Relaxed crystal structures

Ca2PtGeP4 (Cmmm), relaxed in r2SCAN:
{"group": "Cmmm", "cell": {"a": 7.606, "b": 8.314, "c": 5.267}, "sites": [["Ca", "4i", 0, 0.2423, 0], ["Pt", "2c", 0.5, 0, 0.5], ["Ge", "2d", 0, 0, 0.5], ["P", "8o", 0.2621, 0, 0.2061]]}

Ca2PtGeP4 (P1), relaxed in r2SCAN:
{"group": "P1", "cell": {"a": 5.728, "b": 5.729, "c": 10.529, "alpha": 85.88, "beta": 100.79, "gamma": 88.77}, "sites": [["Pt", "1a", 0, 0, 0], ["Pt", "1a", 0.4994, 0.5009, 0.0009], ["P", "1a", 0.3688, 0.1313, -0.0007], ["P", "1a", 0.6309, 0.8703, 1.0011], ["P", "1a", 0.1371, 0.613, 0.0515], ["P", "1a", 0.8678, 0.3892, 0.9584], ["Ca", "1a", 0.4343, 0.8037, 0.2655], ["Ca", "1a", -0.0688, 0.3096, 0.2467], ["Ca", "1a", 0.5828, 0.2157, 0.7379], ["Ca", "1a", 0.0813, 0.7023, 0.7644], ["P", "1a", -0.0375, 0.7992, 0.3609], ["P", "1a", 0.4795, 0.2839, 0.3638], ["P", "1a", 0.5511, 0.7417, 0.6311], ["P", "1a", 0.0687, 0.2587, 0.6306], ["Ge", "1a", 0.2617, 0.5216, 0.5015], ["Ge", "1a", 0.7746, 0.0168, 0.5065]]}

Ca2PtGeP4 (C2/c), relaxed in r2SCAN:
{"group": "C2/c", "cell": {"a": 7.148, "b": 9.692, "c": 10.543, "beta": 110.87}, "sites": [["Pt", "4c", 0.25, 0.25, 0], ["Ca", "4d", 0.25, 0.25, 0.5], ["Ca", "4e", 0, 0.5376, 0.25], ["Ge", "4e", 0, 0.0823, 0.25], ["P", "8f", -0.1311, -0.026, 0.0325], ["P", "8f", 0.1925, 0.2615, 0.2075]]}

Ca2PtGeP4 (P-1), relaxed in r2SCAN:
{"group": "P-1", "cell": {"a": 14.699, "b": 8.293, "c": 9.162, "alpha": 74.26, "beta": 67.63, "gamma": 82.4}, "sites": [["Pt", "1a", 0, 0, 0], ["Pt", "1c", 0, 0.5, 0], ["Pt", "2i", 0.2887, 0.943, 0.9117], ["Pt", "2i", 0.2919, 0.4525, 0.9042], ["P", "2i", 0.2253, 0.2242, 0.8628], ["P", "2i", 0.0714, 0.2225, 0.0461], ["P", "2i", 0.1333, 0.8179, 0.0284], ["P", "2i", 0.1561, 0.6271, 0.8787], ["P", "2i", 0.3651, 0.6784, 0.9228], ["Ge", "2i", 0.525, 0.6578, 0.722], ["Ge", "2i", 0.4382, 0.2764, 0.9353], ["Ge", "2i", 0.4544, 0.0564, 0.7992], ["P", "2i", 0.4975, 0.2357, 0.5411], ["P", "2i", 0.8044, 0.2182, 0.372], ["P", "2i", 0.7969, 0.7128, 0.3749], ["P", "2i", 0.1004, 0.1637, 0.2763], ["P", "2i", 0.1019, 0.668, 0.2809], ["P", "2i", 0.4093, 0.1325, 0.2078], ["P", "2i", 0.4025, 0.6154, 0.148], ["Ca", "2i", 0.6503, 0.9868, 0.4377], ["Ca", "2i", 0.6446, 0.479, 0.4486], ["Ca", "2i", 0.9474, 0.9292, 0.3578], ["Ca", "2i", 0.9471, 0.4302, 0.3582], ["Ca", "2i", 0.2461, 0.88, 0.2661], ["Ca", "2i", 0.2427, 0.3853, 0.264]]}

Ca2PtGeP4 (P1), relaxed in r2SCAN:
{"group": "P1", "cell": {"a": 5.759, "b": 5.852, "c": 49.779, "alpha": 87.65, "beta": 90, "gamma": 90}, "sites": [["Pt", "1a", 0, 0, 0], ["Pt", "1a", 0.5003, 0.5003, 0], ["P", "1a", 0.3858, 0.1204, 0.0114], ["P", "1a", 0.1144, 0.62, 0.0113], ["P", "1a", 0.6125, 0.881, 0.9887], ["P", "1a", 0.8877, 0.3797, 0.9887], ["P", "1a", 0.4866, 0.053, 0.0531], ["P", "1a", 0.0129, 0.553, 0.053], ["P", "1a", 0.5078, 0.9506, 0.947], ["P", "1a", 0.993, 0.4451, 0.9469], ["Ca", "1a", 0.9872, 0.0504, 0.0582], ["Ca", "1a", 0.5123, 0.5504, 0.0582], ["Ca", "1a", 0.0039, 0.9455, 0.9421], ["Ca", "1a", 0.4972, 0.4549, 0.942], ["Pt", "1a", -0.0002, 0.6096, 0.1694], ["Pt", "1a", 0.4997, 0.1097, 0.1694], ["P", "1a", 0.3856, 0.7296, 0.1806], ["P", "1a", 0.1139, 0.2297, 0.1806], ["P", "1a", 0.6139, 0.4897, 0.1581], ["P", "1a", 0.8856, 0.9897, 0.1581], ["P", "1a", 0.4865, 0.6631, 0.2224], ["P", "1a", 0.0127, 0.1632, 0.2224], ["P", "1a", 0.513, 0.5562, 0.1163], ["P", "1a", 0.9866, 0.0561, 0.1163], ["Ca", "1a", 0.9872, 0.6606, 0.2276], ["Ca", "1a", 0.5121, 0.1606, 0.2276], ["Ca", "1a", 0.0124, 0.5586, 0.1113], ["Ca", "1a", 0.4873, 0.0587, 0.1113], ["Pt", "1a", -0.0005, 0.2196, 0.3387], ["Pt", "1a", 0.4995, 0.7196, 0.3387], ["P", "1a", 0.3853, 0.3396, 0.35], ["P", "1a", 0.1137, 0.8396, 0.35], ["P", "1a", 0.6136, 0.0997, 0.3275], ["P", "1a", 0.8854, 0.5997, 0.3275], ["P", "1a", 0.4863, 0.2731, 0.3918], ["P", "1a", 0.0125, 0.7732, 0.3918], ["P", "1a", 0.5128, 0.1661, 0.2857], ["P", "1a", 0.9863, 0.666, 0.2857], ["Ca", "1a", 0.987, 0.2706, 0.3969], ["Ca", "1a", 0.5118, 0.7706, 0.3969], ["Ca", "1a", 0.0121, 0.1685, 0.2807], ["Ca", "1a", 0.487, 0.6686, 0.2807], ["Pt", "1a", -0.0006, 0.8298, 0.5081], ["Pt", "1a", 0.4994, 0.33, 0.5081], ["P", "1a", 0.3851, 0.95, 0.5193], ["P", "1a", 0.1137, 0.4499, 0.5194], ["P", "1a", 0.6135, 0.7099, 0.4968], ["P", "1a", 0.8853, 0.21, 0.4969], ["P", "1a", 0.4862, 0.8841, 0.561], ["P", "1a", 0.0136, 0.3835, 0.5612], ["P", "1a", 0.5126, 0.776, 0.455], ["P", "1a", 0.9863, 0.2762, 0.4551], ["Ca", "1a", 0.9864, 0.8811, 0.566], ["Ca", "1a", 0.5131, 0.3816, 0.5664], ["Ca", "1a", 0.012, 0.7786, 0.45], ["Ca", "1a", 0.4869, 0.2785, 0.45], ["Pt", "1a", -0.0062, 0.4403, 0.6778], ["Pt", "1a", 0.5021, 0.9436, 0.6765], ["P", "1a", 0.3763, 0.5685, 0.6854], ["P", "1a", 0.1176, 0.0584, 0.6863], ["P", "1a", 0.6151, 0.3202, 0.6669], ["P", "1a", 0.8834, 0.8194, 0.6655], ["P", "1a", 0.5164, 0.3888, 0.6248], ["P", "1a", 0.9818, 0.888, 0.6238], ["Ca", "1a", 0.0149, 0.3913, 0.6198], ["Ca", "1a", 0.4834, 0.891, 0.6192], ["Ge", "1a", 0.4026, 0.5989, 0.7322], ["Ge", "1a", 0.0937, 0.9219, 0.7318], ["Ge", "1a", 0.7475, 0.7551, 0.757], ["Ge", "1a", 0.2493, 0.2506, 0.7561], ["Ge", "1a", 0.5035, 1.0167, 0.7854], ["Ge", "1a", -0.0041, 0.4721, 0.785], ["Ge", "1a", 0.2497, 0.7343, 0.8118], ["Ge", "1a", 0.7507, 0.2339, 0.8156], ["Ge", "1a", 0.5773, 0.5597, 0.8401], ["Ge", "1a", 0.9219, 0.889, 0.8401], ["P", "1a", 0.4938, 0.4593, 0.884], ["P", "1a", 0.0069, 0.9533, 0.8841], ["Ca", "1a", 0.5072, 0.9577, 0.8886], ["Ca", "1a", -0.0065, 0.4514, 0.8885]]}

Ca2PtGeP4 (P1), relaxed in r2SCAN:
{"group": "P1", "cell": {"a": 5.786, "b": 5.841, "c": 20.138, "alpha": 88.68, "beta": 94.32, "gamma": 89.79}, "sites": [["Pt", "1a", 0, 0, 0], ["Pt", "1a", 0.51, 0.4996, 0.0002], ["P", "1a", 0.3872, 0.1226, 0.021], ["P", "1a", 0.1336, 0.6226, 0.0212], ["P", "1a", 0.6127, 0.8759, 0.9725], ["P", "1a", 0.8831, 0.3773, 0.9725], ["P", "1a", 0.4821, 0.946, 0.8693], ["P", "1a", 0.9586, 0.4498, 0.8693], ["Ca", "1a", 0.973, 0.9535, 0.8571], ["Ca", "1a", 0.4608, 0.4464, 0.8575], ["Pt", "1a", 0.0393, 0.1752, 0.1512], ["Pt", "1a", 0.5488, 0.6756, 0.1511], ["P", "1a", 0.416, 0.0531, 0.1304], ["P", "1a", 0.1619, 0.5523, 0.1304], ["P", "1a", 0.6671, 0.2991, 0.1788], ["P", "1a", 0.935, 0.7984, 0.1787], ["P", "1a", 0.5935, 0.2301, 0.2821], ["P", "1a", 0.0621, 0.7263, 0.2821], ["Ca", "1a", 0.094, 0.2226, 0.2937], ["Ca", "1a", 0.5678, 0.7297, 0.2937], ["Ca", "1a", 0.631, 0.2385, 0.4274], ["Ca", "1a", 0.1087, 0.7334, 0.4266], ["P", "1a", 0.1309, 0.2334, 0.437], ["P", "1a", 0.6152, 0.7378, 0.4379], ["Ge", "1a", 0.5402, 0.7868, 0.5468], ["Ge", "1a", 0.2113, 0.1204, 0.5459], ["Ge", "1a", 0.8375, 0.0598, 0.6047], ["Ge", "1a", 0.5004, 0.3931, 0.6053], ["P", "1a", 0.9298, 0.9432, 0.7129], ["P", "1a", 0.4219, 0.4384, 0.714], ["Ca", "1a", 0.4348, 0.9371, 0.7238], ["Ca", "1a", 0.9233, 0.4429, 0.7248]]}

Ca2PtGeP4 (P1), relaxed in r2SCAN:
{"group": "P1", "cell": {"a": 5.773, "b": 5.843, "c": 30.061, "alpha": 95.47, "beta": 90.01, "gamma": 90.01}, "sites": [["Pt", "1a", 0, 0, 0], ["Pt", "1a", 0.5092, 0.5, 0], ["P", "1a", 0.3821, 0.1314, 0.014], ["P", "1a", 0.1271, 0.6313, 0.0139], ["P", "1a", 0.6208, 0.8653, 0.9815], ["P", "1a", 0.8882, 0.3653, 0.9815], ["P", "1a", 0.5215, 0.8938, 0.9122], ["P", "1a", 0.9874, 0.3936, 0.9122], ["Ca", "1a", 0.0198, 0.8909, 0.9039], ["Ca", "1a", 0.4891, 0.3911, 0.904], ["Pt", "1a", -0.0003, 0.2371, 0.1013], ["Pt", "1a", 0.5092, 0.7375, 0.1012], ["P", "1a", 0.3819, 0.1062, 0.0873], ["P", "1a", 0.1271, 0.6057, 0.0872], ["P", "1a", 0.6204, 0.3727, 0.1199], ["P", "1a", 0.8886, 0.8715, 0.1199], ["P", "1a", 0.5196, 0.3459, 0.1892], ["P", "1a", 0.9889, 0.8415, 0.1891], ["Ca", "1a", 0.0171, 0.3426, 0.1972], ["Ca", "1a", 0.4912, 0.8505, 0.197], ["Ca", "1a", 0.5149, 0.4102, 0.2863], ["Ca", "1a", -0.0057, 0.9061, 0.2861], ["P", "1a", 0.0115, 0.4101, 0.2936], ["P", "1a", 0.4979, 0.9133, 0.2935], ["Ge", "1a", 0.4118, 0.0358, 0.3664], ["Ge", "1a", 0.0964, 0.3554, 0.3664], ["Ge", "1a", 0.7542, 0.2169, 0.41], ["Ge", "1a", 0.2541, 0.7166, 0.4097], ["Ge", "1a", 0.5934, 0.5787, 0.4535], ["Ge", "1a", 0.915, 0.8975, 0.4535], ["P", "1a", 0.5007, 0.5227, 0.5259], ["P", "1a", 0.0089, 0.0206, 0.5261], ["Ca", "1a", -0.0006, 0.5231, 0.5337], ["Ca", "1a", 0.5102, 0.0276, 0.5339], ["Pt", "1a", 0.0043, 0.1992, 0.7188], ["Pt", "1a", 0.5047, 0.6994, 0.7188], ["P", "1a", 0.3898, 0.3326, 0.7378], ["P", "1a", 0.1192, 0.8322, 0.7376], ["P", "1a", 0.6169, 0.0672, 0.7], ["P", "1a", 0.892, 0.566, 0.7], ["P", "1a", 0.4901, 0.3146, 0.8072], ["P", "1a", 0.0183, 0.8144, 0.8071], ["P", "1a", 0.5115, 0.0887, 0.6308], ["P", "1a", 0.9978, 0.5836, 0.6307], ["Ca", "1a", 0.9905, 0.3178, 0.8154], ["Ca", "1a", 0.5179, 0.8178, 0.8154], ["Ca", "1a", 0.0071, 0.0783, 0.6224], ["Ca", "1a", 0.5026, 0.5869, 0.6223]]}

Ca2PtGeP4 (P2/c), relaxed in r2SCAN:
{"group": "P2/c", "cell": {"a": 19.746, "b": 5.779, "c": 5.83, "beta": 92.61}, "sites": [["Ca", "4g", 0.1382, 0.2414, 0.0211], ["Ca", "4g", 0.2788, 0.2607, 0.5623], ["Pt", "4g", 0.4232, 0.245, 0.6458], ["Ge", "4g", 0.0191, 0.2606, 0.5044], ["P", "4g", 0.1333, 0.257, 0.5203], ["P", "4g", 0.2893, 0.2357, 0.0629], ["P", "4g", 0.3945, 0.1349, 0.016], ["P", "4g", 0.4444, 0.3728, 0.2731]]}

CaGeP (P4/nmm), relaxed in r2SCAN:
{"group": "P4/nmm", "origin": 2, "cell": {"a": 4.071, "c": 8.26}, "sites": [["Ca", "2c", 0.25, 0.25, 0.1759], ["Ge", "2c", 0.25, 0.25, 0.5482], ["P", "2c", 0.25, 0.25, 0.8208]]}

CaGeP (P21/m), relaxed in r2SCAN:
{"group": "P2_1/m", "cell": {"a": 8.27, "b": 4.169, "c": 9.064, "beta": 105.06}, "sites": [["Ge", "2e", 0.1756, 0.25, 0.0885], ["Ge", "2e", 0.8606, 0.25, 0.0746], ["P", "2e", 0.3313, 0.25, 0.3366], ["P", "2e", 0.8173, 0.25, 0.3133], ["Ca", "2e", 0.0832, 0.75, 0.3586], ["Ca", "2e", 0.5759, 0.75, 0.332]]}

Ca2PtGeP4 (P2/m), relaxed in r2SCAN:
{"group": "P2/m", "cell": {"a": 16.987, "b": 3.89, "c": 5.521, "beta": 98.13}, "sites": [["Ge", "2n", 0.1112, 0.5, 0.0238], ["P", "2n", 0.2578, 0.5, 1], ["P", "2m", 0.0998, 0, 0.2858], ["Pt", "2m", 0.338, 0, 0.1186], ["P", "2n", 0.3332, 0.5, 0.3635], ["P", "2m", 0.4467, 0, 0.8847], ["Ca", "2m", 0.2492, 0, 0.5939], ["Ca", "1f", 0, 0.5, 0.5], ["Ca", "1h", 0.5, 0.5, 0.5]]}

Ca6Pt3Ge5P10 (P-1), relaxed in r2SCAN:
{"group": "P-1", "cell": {"a": 14.928, "b": 8.487, "c": 9.097, "alpha": 70.7, "beta": 68.7, "gamma": 81.36}, "sites": [["Pt", "1a", 0, 0, 0], ["Pt", "1c", 0, 0.5, 0], ["Pt", "2i", 0.2876, 0.9366, 0.9157], ["Pt", "2i", 0.29, 0.4461, 0.9083], ["Ge", "2i", 0.2219, 0.2258, 0.8555], ["P", "2i", 0.0651, 0.2197, 0.0456], ["P", "2i", 0.1347, 0.8197, 0.0244], ["P", "2i", 0.1548, 0.6222, 0.8893], ["Ge", "2i", 0.3625, 0.6588, 0.9503], ["Ge", "2i", 0.5245, 0.6775, 0.7417], ["Ge", "2i", 0.4362, 0.2735, 0.9185], ["Ge", "2i", 0.4472, 0.0586, 0.7892], ["P", "2i", 0.5046, 0.2471, 0.5114], ["P", "2i", 0.8062, 0.2221, 0.3719], ["P", "2i", 0.7969, 0.7065, 0.4055], ["P", "2i", 0.0954, 0.1605, 0.2797], ["P", "2i", 0.0998, 0.6671, 0.2836], ["P", "2i", 0.4104, 0.1184, 0.2033], ["P", "2i", 0.4083, 0.6031, 0.1916], ["Ca", "2i", 0.6629, 0.9907, 0.4313], ["Ca", "2i", 0.6536, 0.4811, 0.4438], ["Ca", "2i", 0.9465, 0.929, 0.3617], ["Ca", "2i", 0.9449, 0.4363, 0.3589], ["Ca", "2i", 0.2361, 0.879, 0.2697], ["Ca", "2i", 0.231, 0.3811, 0.2617]]}

Ca2PtGeP4 (P-1), relaxed in r2SCAN:
{"group": "P-1", "cell": {"a": 5.79, "b": 5.841, "c": 20.254, "alpha": 96.85, "beta": 93.87, "gamma": 90.19}, "sites": [["Ca", "2i", 0.1577, 0.4302, 0.1489], ["Ca", "2i", 0.2107, 0.0069, 0.2817], ["Ca", "2i", 0.3155, 0.5, 0.7179], ["Ca", "2i", 0.3201, 0.0754, 0.8519], ["Pt", "2i", 0.2272, 0.1251, 0.4245], ["Pt", "2i", 0.2632, 0.3751, 0.5753], ["Ge", "2i", 0.2031, 0.9837, 0.0287], ["Ge", "2i", 0.4682, 0.6816, 0.9706], ["P", "2i", 0.1092, 0.4884, 0.397], ["P", "2i", 0.1587, 0.0123, 0.6031], ["P", "2i", 0.1747, 0.925, 0.1377], ["P", "2i", 0.1847, 0.5091, 0.2935], ["P", "2i", 0.2837, 0.9947, 0.7065], ["P", "2i", 0.3414, 0.5794, 0.8615], ["P", "2i", 0.3601, 0.7584, 0.4453], ["P", "2i", 0.3858, 0.7425, 0.5547]]}

Ca2PtP4 (P21/c), relaxed in r2SCAN:
{"group": "P2_1/c", "cell": {"a": 8.628, "b": 5.771, "c": 5.879, "beta": 102.85}, "sites": [["Pt", "2a", 0, 0, 0], ["P", "4e", 0.0658, 0.3857, 0.1459], ["P", "4e", 0.3131, 0.4865, 0.177], ["Ca", "4e", 0.3432, -0.0127, 0.186]]}
